Relaxed surfaces of Sc4SbC2H2 (P63/mmc)

Miller indices refer to the conventional cell with roughly a = 3.4 Å, c = 24.7 Å. A slab's termination, or an adsorbate's site, needn't be the most stable one. Unless it was free, the lattice is the bulk crystal's, which may come from another functional.

A (0001) slab (4 C, 4 H, 2 Sb and 8 Sc atoms), relaxed in r2SCAN:
18
Lattice="3.3804 0 0 -1.6902 2.9276 0 0 0 39.0579" pbc="T T F"
H 1.69 0.976 7.37
Sc 0 1.952 8.358
C 0 0 9.616
Sc 1.69 0.976 10.794
Sb 0 1.952 13.186
Sc 1.69 0.976 15.609
C 0 0 16.757
Sc 0 1.952 18.049
H 1.69 0.976 18.904
H 0 1.952 20.154
Sc 1.69 0.976 21.009
C 0 0 22.301
Sc 0 1.952 23.449
Sb 1.69 0.976 25.872
Sc 0 1.952 28.264
C 0 0 29.442
Sc 1.69 0.976 30.7
H 0 1.952 31.688

A (10-10) slab (16 C, 16 H, 8 Sb and 32 Sc atoms), relaxed in r2SCAN with the first 40 atoms held:
72
Lattice="3.3804 0 0 0 25.4077 0 0 0 30.5136" pbc="T T F"
C 0 2.771 12.329
C 0 9.933 12.329
C 0 15.475 12.329
C 0 22.637 12.329
Sc 1.69 1.481 13.305
Sb 1.69 6.352 13.305
Sc 1.69 11.223 13.305
H 1.69 13.329 13.305
Sc 1.69 16.622 13.305
Sc 1.69 21.489 13.305
H 1.69 24.783 13.305
H 0 0.625 14.281
Sc 0 3.918 14.281
Sc 0 8.785 14.281
H 0 12.079 14.281
Sc 0 14.185 14.281
Sb 0 19.056 14.281
Sc 0 23.927 14.281
C 1.69 2.771 15.257
C 1.69 9.933 15.257
C 1.69 15.475 15.257
C 1.69 22.637 15.257
Sc 0 1.481 16.233
Sb 0 6.352 16.233
Sc 0 11.223 16.233
H 0 13.329 16.233
Sc 0 16.622 16.233
Sc 0 21.489 16.233
H 0 24.783 16.233
H 1.69 0.625 17.208
Sc 1.69 3.918 17.208
Sc 1.69 8.785 17.208
H 1.69 12.079 17.208
Sc 1.69 14.185 17.208
Sb 1.69 19.056 17.208
Sc 1.69 23.927 17.208
C 0 2.771 18.184
C 0 9.933 18.184
C 0 15.475 18.184
C 0 22.637 18.184
Sb 1.69 6.352 7.426
Sc 0 3.968 8.536
Sc 0 8.736 8.536
C 1.69 2.86 9.458
C 1.69 9.844 9.458
H 0 13.387 10.238
H 0 24.724 10.238
Sc 0 1.524 10.397
Sb 0 6.352 10.373
Sc 0 11.179 10.397
H 1.69 0.601 11.359
Sc 1.69 3.947 11.394
Sc 1.69 8.757 11.394
H 1.69 12.103 11.359
Sc 1.69 14.243 11.435
Sc 1.69 23.869 11.435
Sc 1.69 1.539 19.078
Sc 1.69 11.165 19.078
Sc 1.69 16.651 19.119
Sc 1.69 21.461 19.119
H 1.69 13.304 19.154
H 1.69 24.807 19.154
Sc 0 14.228 20.117
Sb 0 19.056 20.141
Sc 0 23.883 20.117
H 0 0.683 20.275
H 0 12.021 20.275
C 1.69 15.564 21.056
C 1.69 22.548 21.056
Sc 0 16.671 21.977
Sc 0 21.44 21.977
Sb 1.69 19.056 23.088

A (10-12) slab (16 C, 16 H, 8 Sb and 32 Sc atoms), relaxed in r2SCAN with the first 40 atoms held:
72
Lattice="3.3804 0 0 0 26.0737 0 0 0 29.9728" pbc="T T F"
Sb 1.69 4.656 11.658
Sc 0 2.065 12.063
Sc 0 20.064 12.205
Sb 1.69 17.473 12.609
C 1.69 0.728 12.756
Sc 1.69 9.402 12.752
C 0 13.764 12.756
H 0 23.273 12.944
Sc 0 6.808 13.156
H 1.69 11.454 13.225
Sc 0 25.325 13.417
Sc 1.69 22.22 13.703
H 0 10.017 13.895
Sc 1.69 14.664 13.964
H 1.69 24.272 14.176
C 1.69 7.707 14.364
Sc 0 12.069 14.368
C 0 20.744 14.364
Sb 0 3.998 14.511
Sc 1.69 1.408 14.915
Sc 1.69 19.406 15.057
Sb 0 16.816 15.462
C 0 0.07 15.609
Sc 0 8.745 15.605
C 1.69 13.107 15.609
H 1.69 22.616 15.797
Sc 1.69 6.151 16.008
H 0 10.797 16.078
Sc 1.69 24.668 16.27
Sc 0 21.563 16.556
H 1.69 9.36 16.748
Sc 0 14.006 16.817
H 0 23.615 17.029
C 0 7.05 17.217
Sc 1.69 11.412 17.221
C 1.69 20.087 17.217
Sb 1.69 3.341 17.364
Sc 0 0.75 17.768
Sc 0 18.749 17.91
Sb 1.69 16.159 18.315
Sc 0 8.14 7.643
Sb 0 5.348 8.242
C 1.69 8.964 8.689
Sc 1.69 2.825 9.295
C 0 1.508 9.933
H 1.69 23.949 9.931
Sc 0 10.027 9.972
Sc 1.69 7.363 10.308
H 0 12.197 10.262
Sc 1.69 26.055 10.551
Sc 0 22.852 10.943
H 1.69 10.702 11.064
H 0 24.944 11.307
C 0 8.358 11.492
Sc 1.69 12.797 11.61
C 1.69 21.522 11.596
Sc 1.69 8.018 18.363
C 1.69 25.366 18.377
C 0 12.457 18.481
H 0 21.944 18.665
H 1.69 10.112 18.908
Sc 0 24.036 19.03
Sc 1.69 20.833 19.422
H 0 8.617 19.711
Sc 1.69 13.451 19.665
Sc 0 10.788 20.001
C 0 19.307 20.04
H 1.69 22.939 20.042
Sc 1.69 17.989 20.678
C 1.69 11.851 21.284
Sb 0 15.467 21.731
Sc 0 12.674 22.33

A (10-11) slab (16 C, 16 H, 8 Sb and 32 Sc atoms), relaxed in r2SCAN with the first 44 atoms held:
72
Lattice="3.3804 0 0 1.6902 25.5758 0 0 0 30.6171" pbc="T T F"
C 3.38 2.082 11.887
H 1.69 11.441 11.983
Sc 3.38 20.901 12.091
Sc 1.69 13.533 12.224
H 3.38 24.173 12.468
Sc 1.69 0.689 12.709
C 3.38 9.198 12.707
Sb 1.69 18.372 12.782
Sb 1.69 5.528 13.267
C 3.38 14.703 13.341
Sc 1.69 23.211 13.339
H 1.69 25.303 13.581
Sc 1.69 10.367 13.824
Sc 3.38 2.999 13.958
H 1.69 12.459 14.065
C 3.38 21.818 14.161
Sc 1.69 15.731 14.442
Sc 3.38 7.834 14.515
C 1.69 1.747 14.796
H 3.38 11.106 14.892
Sc 1.69 20.566 14.999
Sc 3.38 13.198 15.133
H 1.69 23.838 15.376
Sc 3.38 0.354 15.617
C 1.69 8.863 15.615
Sb 3.38 18.037 15.69
Sb 3.38 5.193 16.175
C 1.69 14.367 16.25
Sc 3.38 22.876 16.248
H 3.38 24.968 16.489
Sc 3.38 10.032 16.733
Sc 1.69 2.664 16.866
H 3.38 12.124 16.974
C 1.69 21.483 17.07
Sc 1.69 7.499 17.423
Sc 3.38 15.396 17.351
C 3.38 1.412 17.704
H 1.69 10.771 17.8
Sc 3.38 20.231 17.908
Sc 1.69 12.863 18.041
H 3.38 23.503 18.285
Sc 1.69 0.019 18.526
C 3.38 8.528 18.524
Sb 1.69 17.702 18.599
Sb 1.69 6.198 7.41
Sc 3.38 3.716 8.253
Sc 3.38 8.421 8.795
C 1.69 2.507 9.044
H 1.69 24.502 9.409
Sc 3.38 1.078 9.818
C 1.69 9.42 9.841
Sb 3.38 5.86 10.358
Sc 3.38 23.528 10.53
H 1.69 0.06 10.68
Sc 3.38 10.631 10.917
H 3.38 12.837 10.98
Sc 1.69 3.361 11.094
C 1.69 22.278 11.324
Sc 1.69 8.126 11.646
C 3.38 14.044 19.178
Sc 1.69 22.464 19.172
Sc 1.69 9.649 19.547
H 1.69 24.647 19.594
H 1.69 11.763 19.862
C 3.38 21.027 19.962
Sc 1.69 15.166 20.244
Sc 1.69 19.787 20.74
H 3.38 10.363 20.825
Sc 3.38 12.56 20.873
C 1.69 13.755 22.031
Sb 3.38 17.403 22.082
Sc 3.38 14.689 22.981

A (10-13) slab (16 C, 16 H, 8 Sb and 32 Sc atoms), relaxed in r2SCAN with the first 44 atoms held:
72
Lattice="3.3804 0 0 1.6902 26.8829 0 0 0 30.3726" pbc="T T F"
H 1.69 23.104 11.754
C 3.38 26.632 11.941
Sc 1.69 11.812 11.981
Sc 3.38 21.976 12.397
Sc 1.69 25.094 12.442
Sc 1.69 8.376 12.858
C 1.69 20.439 12.898
Sc 3.38 5.753 12.984
H 3.38 23.967 13.085
C 3.38 12.713 13.325
Sc 3.38 19.035 13.445
H 1.69 10.366 13.546
Sb 1.69 16.416 13.572
Sb 3.38 2.815 14.033
H 3.38 8.866 14.06
Sc 1.69 0.197 14.161
C 1.69 6.519 14.281
H 3.38 22.148 14.521
Sc 1.69 13.479 14.622
Sc 3.38 10.856 14.748
C 1.69 25.676 14.708
Sc 1.69 21.02 15.164
Sc 3.38 24.138 15.209
Sc 3.38 7.419 15.625
C 3.38 19.482 15.665
Sc 1.69 4.796 15.751
H 1.69 23.01 15.852
C 1.69 11.756 16.091
Sc 1.69 18.078 16.212
H 3.38 9.409 16.313
Sb 3.38 15.46 16.339
Sb 1.69 1.859 16.8
H 1.69 7.909 16.827
Sc 1.69 26.123 16.928
C 3.38 5.562 17.048
H 1.69 21.191 17.288
Sc 3.38 12.522 17.389
Sc 1.69 9.899 17.515
C 3.38 24.719 17.475
Sc 3.38 20.064 17.931
Sc 1.69 23.181 17.976
Sc 1.69 6.463 18.392
C 1.69 18.526 18.431
H 3.38 22.054 18.619
Sc 3.38 7.65 7.622
Sb 3.38 4.818 7.925
Sc 1.69 2.223 8.756
C 1.69 8.357 8.753
H 3.38 24.073 8.849
C 3.38 0.859 9.26
Sc 1.69 22.985 9.735
Sc 3.38 26.164 9.706
Sc 3.38 9.263 10.137
Sc 1.69 6.597 10.203
C 3.38 21.462 10.193
H 1.69 24.959 10.298
H 3.38 11.41 10.626
Sc 1.69 20.13 10.671
Sb 1.69 3.794 11.285
H 1.69 9.833 11.291
Sc 3.38 1.198 11.454
C 3.38 7.469 11.486
C 3.38 10.774 18.854
Sc 3.38 17.175 18.919
H 1.69 8.425 19.066
Sb 1.69 14.546 19.361
H 3.38 6.846 19.738
Sc 1.69 11.611 20.137
Sc 3.38 8.955 20.214
C 1.69 9.852 21.586
Sb 3.38 13.471 22.066
Sc 3.38 10.618 22.681
